Relaxed structures from a DFT study of an adlayer of Me-amd on Al/Sc-terminated Al3Sc(111)

They can include metastable forms and reference structures, such as a clean host or a free molecule. Learned potentials proposed many of the starting structures, and made any amorphous part.

A slab (Al48C20H45N10Sc16), relaxed in rev-vdW-DF2 with the first 32 atoms held:
139
Lattice="11.5808 0 0 -5.7904 10.0292 0 0 0 27.5" pbc="T T F"
Sc 0 0 6
Al 2.895 0 6
Sc 5.79 0 6
Al 8.686 0 6
Al -1.448 2.507 6
Al 1.448 2.507 6
Al 4.343 2.507 6
Al 7.238 2.507 6
Sc -2.895 5.015 6
Al 0 5.015 6
Sc 2.895 5.015 6
Al 5.79 5.015 6
Al -4.343 7.522 6
Al -1.448 7.522 6
Al 1.448 7.522 6
Al 4.343 7.522 6
Al 1.448 0.836 8.364
Al 4.343 0.836 8.364
Al 7.238 0.836 8.364
Al 10.133 0.836 8.364
Sc 0 3.343 8.364
Al 2.895 3.343 8.364
Sc 5.79 3.343 8.364
Al 8.686 3.343 8.364
Al -1.448 5.85 8.364
Al 1.448 5.85 8.364
Al 4.343 5.85 8.364
Al 7.238 5.85 8.364
Sc -2.895 8.358 8.364
Al 0 8.358 8.364
Sc 2.895 8.358 8.364
Al 5.79 8.358 8.364
Al -0.021 1.642 10.729
Sc 8.664 1.618 10.749
Al 5.772 1.666 10.685
Al 1.404 4.205 10.714
Al 4.315 4.202 10.673
Sc 5.736 6.652 10.721
Al 2.87 6.755 10.727
Al -4.412 9.196 10.732
Al -1.472 9.188 10.699
Al 1.413 9.181 10.721
Sc 2.865 1.699 10.782
Al -1.47 4.193 10.807
Al -2.914 6.665 10.793
Al 4.331 9.156 10.801
Al 7.213 4.162 10.883
Sc -0.014 6.703 10.926
Al -1.332 2.463 12.924
Al 7.17 7.601 12.897
Al 4.455 2.639 12.956
Sc 2.882 5.091 12.96
Al -2.899 9.945 12.982
Al 7.227 2.431 13.108
Al 2.88 9.762 13.084
Sc -0.047 10.015 13.116
Al 5.687 5.053 13.226
Al -1.581 7.581 13.196
Al 1.484 2.567 13.284
Al 0.019 4.919 13.292
Sc 0.027 0.011 13.385
Sc 8.659 5.031 13.384
Al 1.272 7.448 13.726
Al 3.954 7.422 14.398
N 7.686 2.901 15.014
N 6.86 5.041 14.98
H 2.51 4.538 15.1
N -1.159 4.834 15.097
N -2.117 6.937 15.058
H 9.07 1.377 15.245
N 1.961 2.511 15.188
H 6.387 7.056 15.224
H -3.599 8.405 15.18
H 5.116 1.816 15.316
H -0.578 2.826 15.287
N -0.118 9.829 15.355
N 0.838 0.521 15.557
N 0.743 7.7 15.649
C 2.666 3.651 15.744
C 7.115 3.903 15.669
H 2.651 9.352 15.66
C 8.211 1.796 15.795
C -1.717 5.874 15.759
C 6.355 6.128 15.811
C -2.776 8.009 15.79
H 7.466 1.001 15.908
H 3.752 3.496 15.851
C -0.798 3.687 15.932
C 4.995 0.937 15.968
C 1.572 1.539 16.015
H -2.088 8.842 15.955
H 3.91 0.762 16.061
H 5.332 5.918 16.145
H 2 6.105 16.09
C 0.187 8.806 16.161
H 5.659 8.789 16.164
N 3.782 7.788 16.406
H 0.099 3.897 16.538
C 1.162 6.634 16.544
H -1.613 3.398 16.606
C 3.201 9.113 16.575
C -5.318 9.592 16.592
H 2.275 3.987 16.716
H 0.368 5.902 16.733
H 6.961 6.289 16.716
H -3.188 7.679 16.746
H 3.932 9.921 16.729
H 8.571 2.109 16.787
H 5.382 1.207 16.965
C 6.687 3.774 17.108
H -4.45 9.124 17.083
H 5.666 4.174 17.193
C -1.903 5.845 17.266
H 11.467 0.035 17.399
H 6.695 2.733 17.438
H 2.485 9.15 17.408
C 1.941 1.621 17.486
H -2.957 5.71 17.542
H 1.528 6.99 17.515
N 3.951 5.795 17.609
C 3.935 7.103 17.583
H 2.789 2.288 17.665
H -1.331 5.047 17.744
H -1.583 6.797 17.702
C -0.086 8.941 17.652
H 7.307 4.353 17.808
H -1.129 9.241 17.834
H 2.199 0.635 17.893
H 1.085 1.994 18.076
H 0.545 9.73 18.093
H 0.104 8.02 18.207
H 3.984 4.042 18.742
H 4.303 8.95 18.718
C 4.069 5.131 18.889
C 4.061 7.895 18.879
H 5.038 5.306 19.406
H 4.851 7.453 19.505
H 3.13 7.848 19.471
H 3.275 5.421 19.608

A slab (Al48C20H45N10Sc16), relaxed in rev-vdW-DF2 with the first 32 atoms held:
139
Lattice="11.5808 0 0 -5.7904 10.0292 0 0 0 27.5" pbc="T T F"
Sc 0 0 6
Al 2.895 0 6
Sc 5.79 0 6
Al 8.686 0 6
Al -1.448 2.507 6
Al 1.448 2.507 6
Al 4.343 2.507 6
Al 7.238 2.507 6
Sc -2.895 5.015 6
Al 0 5.015 6
Sc 2.895 5.015 6
Al 5.79 5.015 6
Al -4.343 7.522 6
Al -1.448 7.522 6
Al 1.448 7.522 6
Al 4.343 7.522 6
Al 1.448 0.836 8.364
Al 4.343 0.836 8.364
Al 7.238 0.836 8.364
Al 10.133 0.836 8.364
Sc 0 3.343 8.364
Al 2.895 3.343 8.364
Sc 5.79 3.343 8.364
Al 8.686 3.343 8.364
Al -1.448 5.85 8.364
Al 1.448 5.85 8.364
Al 4.343 5.85 8.364
Al 7.238 5.85 8.364
Sc -2.895 8.358 8.364
Al 0 8.358 8.364
Sc 2.895 8.358 8.364
Al 5.79 8.358 8.364
Al 0.002 1.673 10.713
Al -1.431 4.134 10.725
Al 1.472 4.219 10.712
Al 4.354 4.183 10.746
Al 7.191 4.159 10.659
Al -2.894 6.707 10.696
Al 2.924 6.71 10.703
Al -1.431 9.203 10.709
Al 1.46 9.185 10.708
Al 4.359 9.22 10.745
Sc 2.893 1.679 10.787
Al 5.778 1.669 10.783
Sc 5.822 6.698 10.789
Al -4.298 9.186 10.751
Sc -0.037 6.683 10.852
Sc 8.633 1.674 11.015
Sc 8.62 4.956 12.876
Al 1.655 7.575 12.926
Al 1.363 2.707 12.963
Al 5.831 4.885 13.041
Al -2.759 9.84 13.026
Al 4.359 7.7 13.055
Sc 0.085 9.93 13.146
Sc 0.157 0.039 13.166
Al -1.355 2.545 13.218
Sc 2.997 5.068 13.187
Al 0.054 5.09 13.349
Al -1.569 7.404 13.415
Al 6.94 2.475 13.544
Al 7.208 7.394 13.48
Al 8.878 0.062 13.585
Al 4.149 2.366 13.568
H -1.917 4.877 14.784
N 9.52 2.822 15.068
H 7.986 4.269 15.054
H 0.826 7.796 15.18
N 0.088 5.37 15.349
N -4.928 9.886 15.304
N 0.806 9.881 15.274
C 9.049 4.152 15.353
N 3.422 4.88 15.405
H 3.56 6.946 15.424
N -1.295 7.225 15.395
N 6.838 7.613 15.444
N 9.428 0.572 15.539
H -0.054 1.716 15.539
H 1.683 1.767 15.494
N 3.709 2.591 15.525
H 1.155 3.608 15.481
N 6.681 2.127 15.582
H 6.693 5.586 15.595
H -2.461 8.93 15.553
H 4.311 0.638 15.771
H 2.3 8.483 15.772
C 1.218 8.594 15.81
C 0.838 1.183 15.873
H 5.945 4.035 15.894
C 9.437 1.839 15.974
C -0.597 6.291 16.041
H 4.365 8.707 16.023
C 6.674 0.895 16.103
C 3.5 3.768 16.132
C 0.577 4.259 16.138
C 3.348 6.135 16.134
C -4.803 8.801 16.059
C -1.882 8.27 16.205
C 6.873 6.428 16.265
C 3.857 1.425 16.375
H -2.447 4.488 16.395
C 6.416 3.237 16.477
C 4.026 9.614 16.537
H -0.246 3.674 16.57
H 2.345 6.326 16.557
H -1.118 8.88 16.709
H 2.908 1.035 16.769
H 7.852 6.262 16.761
H 0.884 8.408 16.845
H 0.858 1.226 16.977
H 7.315 3.641 16.966
H 1.213 4.59 16.964
H 4.088 6.209 16.951
H 6.095 6.412 17.048
H -2.542 7.858 16.973
H 3.218 9.33 17.229
H 4.843 9.989 17.155
H 4.489 1.617 17.25
H 5.724 2.971 17.278
C 9.545 2.142 17.456
C 6.684 0.661 17.608
C 3.32 3.786 17.643
C -0.551 6.242 17.556
C -4.761 8.816 17.579
H 9.183 3.143 17.709
H -0.976 2.094 17.758
H 7.52 0.023 17.911
H 5.772 0.13 17.922
H 2.626 2.987 17.947
H -0.993 5.307 17.938
H 0.492 6.256 17.91
H 2.921 4.739 18.002
H -1.072 7.078 18.028
H -3.965 8.171 17.971
H 5.881 8.414 17.99
H -4.61 9.816 17.999
H 9.007 1.423 18.078
H 6.753 1.588 18.184
H 4.262 3.611 18.184

A slab (Al48C20H45N10Sc16), relaxed in rev-vdW-DF2 with the first 32 atoms held:
139
Lattice="11.5808 0 0 -5.7904 10.0292 0 0 0 27.5" pbc="T T F"
Sc 0 0 6
Al 2.895 0 6
Sc 5.79 0 6
Al 8.686 0 6
Al -1.448 2.507 6
Al 1.448 2.507 6
Al 4.343 2.507 6
Al 7.238 2.507 6
Sc -2.895 5.015 6
Al 0 5.015 6
Sc 2.895 5.015 6
Al 5.79 5.015 6
Al -4.343 7.522 6
Al -1.448 7.522 6
Al 1.448 7.522 6
Al 4.343 7.522 6
Al 1.448 0.836 8.364
Al 4.343 0.836 8.364
Al 7.238 0.836 8.364
Al 10.133 0.836 8.364
Sc 0 3.343 8.364
Al 2.895 3.343 8.364
Sc 5.79 3.343 8.364
Al 8.686 3.343 8.364
Al -1.448 5.85 8.364
Al 1.448 5.85 8.364
Al 4.343 5.85 8.364
Al 7.238 5.85 8.364
Sc -2.895 8.358 8.364
Al 0 8.358 8.364
Sc 2.895 8.358 8.364
Al 5.79 8.358 8.364
Al -0.002 1.68 10.713
Al -1.433 4.139 10.727
Al 1.469 4.226 10.71
Al 4.352 4.189 10.747
Al 7.188 4.164 10.66
Al -2.897 6.713 10.694
Al 2.92 6.717 10.703
Al -1.434 9.209 10.71
Al 1.457 9.19 10.708
Al 4.356 9.227 10.743
Sc 2.889 1.687 10.788
Al 5.775 1.674 10.783
Sc 5.819 6.705 10.791
Al -4.299 9.192 10.75
Sc -0.04 6.689 10.852
Sc 8.63 1.68 11.017
Sc 8.615 4.969 12.876
Al 1.649 7.587 12.927
Al 1.357 2.722 12.963
Al 5.826 4.898 13.043
Al -2.764 9.853 13.025
Al 4.353 7.716 13.056
Sc 0.081 9.941 13.148
Sc 0.152 0.052 13.162
Al -1.363 2.557 13.223
Sc 2.992 5.081 13.184
Al 0.05 5.104 13.353
Al -1.574 7.418 13.412
Al 6.936 2.488 13.541
Al 7.203 7.408 13.485
Al 8.877 0.078 13.599
Al 4.143 2.381 13.567
H -1.925 4.899 14.781
H 7.975 4.297 15.046
N 9.505 2.845 15.071
H 0.829 7.814 15.188
C 9.037 4.177 15.35
N -4.942 9.91 15.303
N 0.794 9.9 15.278
N 3.413 4.904 15.402
N 0.077 5.392 15.351
H 3.547 6.971 15.42
N -1.303 7.249 15.392
N 6.828 7.638 15.448
H -0.068 1.742 15.534
H 1.669 1.792 15.489
N 3.697 2.614 15.524
H 1.149 3.632 15.488
H -2.47 8.954 15.546
N 9.412 0.597 15.556
N 6.667 2.147 15.577
H 6.686 5.611 15.606
H 4.297 0.661 15.774
H 2.292 8.512 15.795
C 1.208 8.617 15.82
C 0.823 1.209 15.869
H 5.937 4.058 15.879
C 9.422 1.867 15.983
C -0.608 6.313 16.041
H 4.352 8.735 16.046
C 6.66 0.917 16.103
C 3.489 3.792 16.13
C 0.567 4.282 16.143
C 3.337 6.159 16.131
C -4.815 8.827 16.061
C -1.893 8.293 16.2
C 6.863 6.455 16.274
C 3.843 1.449 16.376
H -2.463 4.518 16.39
C 6.403 3.261 16.467
H -0.257 3.694 16.572
H 2.334 6.349 16.554
C 4.014 9.645 16.557
H -1.131 8.903 16.708
H 2.893 1.06 16.768
H 7.84 6.293 16.774
H 4.078 6.234 16.947
H 0.864 8.431 16.852
H 0.844 1.256 16.974
H 7.303 3.663 16.957
H 1.198 4.616 16.972
H -2.556 7.881 16.965
H 6.082 6.441 17.054
H 4.833 10.022 17.17
H 4.473 1.642 17.252
H 5.707 3.001 17.266
H 3.208 9.363 17.252
C 9.531 2.177 17.463
C 6.667 0.689 17.608
C 3.309 3.812 17.641
C -0.567 6.265 17.557
C -4.771 8.846 17.581
H 9.179 3.183 17.71
H -0.991 2.12 17.767
H 7.506 0.056 17.916
H 5.757 0.154 17.922
H 2.614 3.015 17.946
H -0.999 5.325 17.936
H 0.476 6.29 17.914
H 2.913 4.766 17.998
H -1.098 7.095 18.027
H -3.967 8.212 17.973
H 5.876 8.435 17.994
H -4.63 9.849 17.998
H 8.984 1.466 18.088
H 6.729 1.618 18.181
H 4.251 3.635 18.182

A slab (Al48C24H54N12Sc16), relaxed in rev-vdW-DF2 with the first 32 atoms held:
154
Lattice="11.5808 0 0 -5.7904 10.0292 0 0 0 27.5" pbc="T T F"
Sc 0 0 6
Al 2.895 0 6
Sc 5.79 0 6
Al 8.686 0 6
Al -1.448 2.507 6
Al 1.448 2.507 6
Al 4.343 2.507 6
Al 7.238 2.507 6
Sc -2.895 5.015 6
Al 0 5.015 6
Sc 2.895 5.015 6
Al 5.79 5.015 6
Al -4.343 7.522 6
Al -1.448 7.522 6
Al 1.448 7.522 6
Al 4.343 7.522 6
Al 1.448 0.836 8.364
Al 4.343 0.836 8.364
Al 7.238 0.836 8.364
Al 10.133 0.836 8.364
Sc 0 3.343 8.364
Al 2.895 3.343 8.364
Sc 5.79 3.343 8.364
Al 8.686 3.343 8.364
Al -1.448 5.85 8.364
Al 1.448 5.85 8.364
Al 4.343 5.85 8.364
Al 7.238 5.85 8.364
Sc -2.895 8.358 8.364
Al 0 8.358 8.364
Sc 2.895 8.358 8.364
Al 5.79 8.358 8.364
Al 1.446 4.192 10.649
Al 0.008 1.72 10.688
Sc 2.926 1.705 10.711
Al -1.47 4.213 10.712
Al 4.37 4.217 10.658
Al 7.268 4.228 10.736
Al 2.896 6.773 10.703
Al -4.338 9.215 10.697
Al -1.414 9.24 10.748
Al 4.315 9.197 10.706
Al -2.896 6.744 10.845
Sc 5.781 6.738 10.824
Al 1.417 9.231 10.757
Al 5.806 1.708 10.894
Sc 8.674 1.686 10.904
Sc 0.003 6.731 10.874
Sc 11.564 0.023 12.948
Al 0.099 4.871 12.935
Sc 2.934 5.048 12.879
Al 1.456 2.552 12.986
Al 5.748 4.879 12.98
Al -2.963 9.96 12.994
Al 2.958 9.825 13.067
Al -1.3 2.543 13.156
Al 4.246 2.56 13.246
Sc 8.655 5.002 13.209
Al -1.549 7.535 13.251
Al 1.574 7.462 13.405
Al 7.145 7.666 13.423
Sc -0.02 9.956 13.373
Al 7.225 2.493 13.463
Al 4.321 7.658 14.154
N 8.351 3.558 15.01
H -0.126 5.908 14.987
N -2.133 6.384 14.989
H 0.489 1.267 15.15
N -1.322 2.309 15.101
H 7.119 5.253 15.123
N 6.352 1.514 15.155
N 4.246 2.485 15.222
N 1.388 7.231 15.344
N -0.28 8.805 15.311
H 3.905 0.117 15.385
H 8.044 0.252 15.381
H 2.295 3.245 15.355
H -1.131 4.54 15.391
H 4.942 5.324 15.419
H 2.71 5.622 15.391
N -3.971 7.709 15.361
C -1.021 5.612 15.537
C 7.409 4.38 15.734
H 6.089 9.082 15.736
C 9.316 2.945 15.767
C -0.299 1.598 15.857
C 5.333 2.101 15.864
H 6.471 3.857 15.934
C -2.978 6.989 15.864
C 7.352 0.845 15.995
C 3.074 2.842 16.018
C 1.943 6.078 16.038
C 0.508 7.98 16.015
N 4.508 7.251 16.095
C -1.305 9.502 16.063
C -4.569 8.733 16.205
H 1.194 5.306 16.28
H -3.888 9.597 16.31
H 10.839 0.717 16.353
C 4.954 5.898 16.36
H 2.662 1.948 16.512
H -2.014 8.813 16.517
H 7.955 1.543 16.573
H 0.184 2.261 16.604
H -0.818 5.772 16.604
H 6.896 0.154 16.709
H 7.812 4.752 16.679
H 3.267 3.59 16.799
H 5.974 5.865 16.767
H 4.89 0.084 16.877
H 2.434 6.344 16.981
H 4.298 5.363 17.071
C 4.253 7.972 17.236
H -4.827 8.378 17.212
N 3.698 9.151 17.192
C 9.378 3.073 17.263
C 5.402 2.311 17.368
C -2.87 6.821 17.369
C 0.462 7.863 17.513
H 5.251 3.375 17.606
H -1.574 3.933 17.583
H 9.873 2.206 17.707
H 8.391 3.192 17.728
H -2.201 6.011 17.681
H 6.353 1.994 17.803
H 7.707 6.625 17.774
H 4.589 1.777 17.883
H 0.246 6.829 17.856
H -2.521 7.732 17.875
H 1.467 8.105 17.892
H -0.254 8.541 17.986
H 1.518 1.246 18.103
H 8.547 0.619 18.316
N 0.849 3.194 18.461
H 5.443 6.622 18.527
C 3.443 9.806 18.466
C 4.636 7.359 18.584
H 10.15 0.194 18.93
C 1.486 1.984 18.925
N -0.319 5.116 19.015
H 3.769 6.85 19.044
H 2.971 9.151 19.224
H 2.543 2.117 19.26
H 4.953 8.144 19.281
C 0.444 4.071 19.377
H -1.454 6.752 19.667
H 0.96 1.478 19.764
C -0.768 5.995 20.077
H 0.05 6.566 20.571
C 0.824 3.894 20.847
H -1.32 5.48 20.891
H 1.698 3.246 20.975
H 1.047 4.86 21.32
H -0.007 3.447 21.419

A slab (Al48C24H54N12Sc16), relaxed in rev-vdW-DF2 with the first 32 atoms held:
154
Lattice="11.5808 0 0 -5.7904 10.0292 0 0 0 27.5" pbc="T T F"
Sc 0 0 6
Al 2.895 0 6
Sc 5.79 0 6
Al 8.686 0 6
Al -1.448 2.507 6
Al 1.448 2.507 6
Al 4.343 2.507 6
Al 7.238 2.507 6
Sc -2.895 5.015 6
Al 0 5.015 6
Sc 2.895 5.015 6
Al 5.79 5.015 6
Al -4.343 7.522 6
Al -1.448 7.522 6
Al 1.448 7.522 6
Al 4.343 7.522 6
Al 1.448 0.836 8.364
Al 4.343 0.836 8.364
Al 7.238 0.836 8.364
Al 10.133 0.836 8.364
Sc 0 3.343 8.364
Al 2.895 3.343 8.364
Sc 5.79 3.343 8.364
Al 8.686 3.343 8.364
Al -1.448 5.85 8.364
Al 1.448 5.85 8.364
Al 4.343 5.85 8.364
Al 7.238 5.85 8.364
Sc -2.895 8.358 8.364
Al 0 8.358 8.364
Sc 2.895 8.358 8.364
Al 5.79 8.358 8.364
Sc 2.877 1.632 10.72
Sc 8.675 1.665 10.686
Al 4.307 4.186 10.667
Sc 5.804 6.653 10.703
Al -4.38 9.213 10.653
Al 5.793 1.647 10.804
Al -0.02 1.684 10.782
Al 1.399 4.167 10.773
Al 7.238 4.157 10.792
Al -2.851 6.65 10.806
Sc 0.024 6.683 10.827
Al 2.901 6.721 10.768
Al -1.41 9.191 10.792
Al 4.31 9.171 10.753
Al -1.433 4.193 10.862
Al 1.432 9.202 10.851
Al -4.27 7.7 12.825
Al 4.351 2.641 12.856
Sc 11.545 0.009 13.141
Al 8.691 0.131 13.094
Al 7.267 2.696 13.113
Sc 2.794 5.088 13.107
Al 4.52 7.389 13.081
Al -1.401 7.752 13.09
Al 1.589 2.382 13.154
Al -1.442 2.55 13.164
Sc -2.721 5.164 13.496
Al -3.025 9.866 13.609
Al 5.581 4.778 13.66
Sc 5.928 0.179 13.771
H 7.126 6.06 14.491
Al 2.512 7.996 14.57
H 4.205 1.161 14.705
H 0.886 5.078 14.861
N 2.966 4.906 15.207
H -3.832 7.513 15.266
C 7.637 6.438 15.43
H 0.24 7.976 15.402
Al 0.483 1.878 15.472
N -5.663 9.966 15.489
H 9.62 0.154 15.556
H 4.723 2.592 15.564
N 5.219 4.635 15.605
N -2.707 5.729 15.604
N -3.377 9.541 15.645
C 4.667 1.508 15.678
C 1.603 4.823 15.672
N 5.933 0.847 15.866
H 9.109 3.357 15.868
H -1.341 9.19 15.9
H 1.345 3.811 16.032
H 7.205 4.126 16.025
C 3.952 4.654 16.055
H 4.442 8.562 16.061
C 4.615 9.647 16.094
H 6.845 6.276 16.168
C -4.585 9.45 16.167
H 3.869 1.253 16.387
N 2.062 7.671 16.387
C 0.608 7.778 16.43
C -2.274 8.97 16.416
H 8.745 1.73 16.498
C 6.237 4.15 16.532
H 1.385 5.504 16.494
H -2.335 7.879 16.485
N -0.859 2.408 16.734
C 9.31 2.655 16.685
H 0.106 6.841 16.712
H 6.04 3.129 16.866
C -2.213 5.635 16.882
N -0.999 5.213 17.073
H 0.269 8.604 17.062
H 4.536 9.946 17.148
C 6.421 0.827 17.151
H 6.063 7.909 17.274
N 7.6 0.339 17.404
H 3.249 3.163 17.36
C 3.606 4.197 17.441
H 6.32 4.778 17.431
H -2.196 9.377 17.436
N 1.134 1.856 17.487
C -4.856 8.767 17.467
H 8.93 3.092 17.624
N 3.978 7.113 17.609
C 2.696 7.378 17.562
C -0.137 2.13 17.809
H 2.775 4.779 17.851
H 7.528 6.359 17.874
H 4.699 1.897 18.035
H -3.951 8.449 17.981
H 2.955 1.065 18.119
H 4.443 4.235 18.14
C -3.06 5.977 18.097
H -5.43 9.422 18.134
C 5.587 1.339 18.318
C -0.559 5.084 18.44
C 2.043 1.487 18.546
H 0.445 4.63 18.457
H 8.4 5.077 18.724
H -2.541 6.721 18.724
C 8.055 0.374 18.77
H 5.582 6.492 18.805
C 1.883 7.321 18.843
H 0.883 7.749 18.754
H 3.242 9.901 18.842
C 4.549 6.854 18.916
H 5.277 0.489 18.953
H 6.195 1.997 18.959
H -0.491 6.055 18.966
H -1.218 4.458 19.066
H 1.63 0.721 19.228
H 8.187 1.407 19.15
C -0.624 2.034 19.226
H 2.342 2.349 19.175
H 1.778 6.276 19.173
H 9.936 2.406 19.337
H 4.009 6.092 19.511
H 1.589 9.905 19.492
H 10.968 0.981 19.552
H 2.412 7.846 19.648
H 4.603 7.765 19.553
H 0.039 2.591 19.902
